Relaxed structures: Pm-3m SrMg(110) on I41/amd TiO2(101)

3 cells of SrMg(110) on 4 of TiO2(101), with [1-11] along [010]; the film is strained by +4.6% and +0.1% in the plane and −0.9% along its normal. The learned potential PET-MAD placed the film on the substrate, for up to three pairs of terminations. DFT then relaxed up to 6 Å on each side of the interface, with the rest of the substrate held and the rest of the film rigid, and the same atoms of each slab alone.

The interface (12 Mg, 96 O, 12 Sr and 48 Ti atoms), relaxed in r2SCAN+rVV10:
168
Lattice="-7.5706 0 0 0 -10.2416 0 0 0 43.2" pbc="T T F"
O -3.79 -9.292 6.52
O -0.004 -9.292 6.52
O -5.682 -4.171 6.52
O -1.897 -4.171 6.52
O -5.68 -7.179 7.153
O -1.895 -7.179 7.153
O -3.788 -2.058 7.153
O -0.002 -2.058 7.153
Ti -3.789 -7.681 7.374
Ti -0.004 -7.681 7.374
Ti -5.682 -2.56 7.374
Ti -1.896 -2.56 7.374
O -3.788 -5.726 7.924
O -0.003 -5.726 7.924
Ti -5.687 -5.349 7.942
Ti -1.901 -5.349 7.942
O -5.681 -0.605 7.924
O -1.896 -0.605 7.924
Ti -3.794 -0.228 7.942
Ti -0.009 -0.228 7.942
O -3.787 -8.616 8.883
O -0.002 -8.616 8.883
O -5.68 -3.495 8.883
O -1.895 -3.495 8.883
O -5.679 -5.74 9.981
O -1.894 -5.74 9.981
O -3.787 -0.619 9.981
O -0.001 -0.619 9.981
Ti -7.567 -9.104 10.778
Ti -3.781 -9.104 10.778
Ti -5.674 -3.983 10.778
Ti -1.889 -3.983 10.778
O -5.678 -8.701 10.904
O -1.893 -8.701 10.904
O -3.785 -3.581 10.904
O 0 -3.581 10.904
O -3.785 -7.223 11.46
O 0 -7.223 11.46
O -5.678 -2.102 11.46
O -1.893 -2.102 11.46
Ti -5.678 -6.856 11.605
Ti -1.893 -6.856 11.605
Ti -3.785 -1.735 11.605
Ti 0 -1.735 11.605
O -3.785 -10.133 12.339
O 0 -10.133 12.339
O -5.678 -5.012 12.339
O -1.893 -5.012 12.339
O -5.678 -7.189 13.51
O -1.893 -7.189 13.51
O -3.785 -2.068 13.51
O 0 -2.068 13.51
Ti -5.678 -5.345 14.243
Ti -1.893 -5.345 14.243
Ti -3.785 -0.224 14.243
Ti 0 -0.224 14.243
O -5.678 -10.099 14.389
O -1.893 -10.099 14.389
O -3.785 -4.978 14.389
O 0 -4.978 14.389
O -3.785 -8.622 14.977
O 0 -8.622 14.977
O -5.678 -3.501 14.977
O -1.893 -3.501 14.977
Ti -5.678 -8.255 15.123
Ti -1.893 -8.255 15.123
Ti -3.785 -3.134 15.123
Ti 0 -3.134 15.123
O -5.678 -6.411 15.856
O -1.893 -6.411 15.856
O -3.785 -1.291 15.856
O 0 -1.291 15.856
O -5.678 -8.588 17.027
O -1.893 -8.588 17.027
O -3.785 -3.467 17.027
O 0 -3.467 17.027
Ti -5.678 -6.744 17.761
Ti -1.893 -6.744 17.761
Ti -3.785 -1.623 17.761
Ti 0 -1.623 17.761
O -3.785 -6.377 17.907
O 0 -6.377 17.907
O -5.678 -1.256 17.907
O -1.893 -1.256 17.907
O -3.785 -10.021 18.494
O 0 -10.021 18.494
O -5.678 -4.9 18.494
O -1.893 -4.9 18.494
Ti -5.678 -9.654 18.64
Ti -1.893 -9.654 18.64
Ti -3.785 -4.533 18.64
Ti 0 -4.533 18.64
O -5.678 -7.81 19.373
O -1.893 -7.81 19.373
O -3.785 -2.69 19.373
O 0 -2.69 19.373
O -5.678 -9.987 20.545
O -1.893 -9.987 20.545
O -3.785 -4.866 20.545
O 0 -4.866 20.545
Ti -5.678 -8.143 21.278
Ti -1.893 -8.143 21.278
Ti -3.785 -3.022 21.278
Ti 0 -3.022 21.278
O -3.783 -7.802 21.439
O -0.001 -7.803 21.439
O -5.678 -2.686 21.448
O -1.893 -2.687 21.451
O -5.677 -6.3 21.989
O -1.893 -6.305 22.017
O -3.785 -1.184 22.002
O 0 -1.183 22.005
Ti -7.567 -5.951 22.071
Ti -3.785 -5.95 22.08
Ti -5.678 -0.818 22.071
Ti -1.894 -0.82 22.076
O -5.673 -9.241 22.956
O -1.898 -9.243 22.958
O -7.568 -4.132 22.974
O -3.792 -4.141 22.979
O -7.537 -6.45 24
O -3.813 -6.47 24.023
O -5.67 -1.309 24.009
O -1.898 -1.305 24.023
Ti -5.68 -9.733 24.785
Ti -1.895 -9.709 24.777
Ti -7.564 -4.56 24.809
Ti -3.801 -4.574 24.815
O -7.566 -9.49 25.172
O -3.792 -9.51 25.201
O -5.683 -4.435 25.286
O -1.894 -4.389 25.26
Ti -0.001 -7.514 25.443
Ti -5.668 -2.426 25.427
Ti -3.781 -7.523 25.483
Ti -1.888 -2.401 25.455
O -7.563 -2.792 25.848
O -3.778 -2.795 25.809
O -1.89 -7.967 25.852
O -5.681 -7.976 25.984
O -3.686 -5.902 26.518
O -0.149 -5.907 26.488
O -5.742 -0.787 26.629
O -1.78 -0.867 26.675
Mg -1.912 -5.328 27.218
Mg -7.522 -1.481 27.491
Sr -5.744 -5.503 27.707
Mg -5.659 -9.159 27.756
Sr -3.797 -1.685 28.01
Sr -1.699 -8.992 28.112
Mg -0.067 -7.016 30.654
Sr -1.298 -3.63 30.694
Mg -5.151 -3.609 30.809
Sr -3.874 -7.1 30.869
Sr -6.507 -0.2 30.905
Mg -2.72 -0.277 31.034
Sr -1.366 -8.774 33.74
Sr -6.413 -5.36 33.74
Sr -3.889 -1.946 33.74
Mg -5.148 -8.774 33.806
Mg -2.625 -5.36 33.806
Mg -0.101 -1.946 33.806
Mg -0.103 -7.065 36.544
Mg -5.15 -3.652 36.544
Mg -2.627 -0.238 36.544
Sr -3.89 -7.068 36.681
Sr -1.367 -3.654 36.681
Sr -6.414 -0.24 36.681

The strained slab of Pm-3m SrMg(110) alone (12 Mg and 12 Sr atoms), relaxed in r2SCAN+rVV10:
24
Lattice="-7.5706 0 0 0 -10.2416 0 0 0 22.4" pbc="T T F"
Sr -1.348 -8.671 6.801
Sr -6.395 -5.258 6.804
Sr -3.866 -1.846 6.807
Mg -5.138 -8.674 6.968
Mg -2.611 -5.259 6.973
Mg -0.078 -1.839 6.973
Mg -0.086 -6.968 9.662
Mg -5.126 -3.555 9.663
Mg -2.595 -0.14 9.666
Sr -3.87 -6.968 9.778
Sr -1.343 -3.553 9.778
Sr -6.387 -0.139 9.781
Mg -5.125 -8.678 12.723
Sr -1.342 -8.678 12.657
Sr -6.389 -5.264 12.657
Mg -2.601 -5.264 12.723
Sr -3.866 -1.85 12.657
Mg -0.078 -1.85 12.723
Mg -0.08 -6.97 15.461
Mg -5.127 -3.556 15.461
Mg -2.603 -0.142 15.461
Sr -3.867 -6.972 15.599
Sr -1.343 -3.558 15.599
Sr -6.391 -0.144 15.599
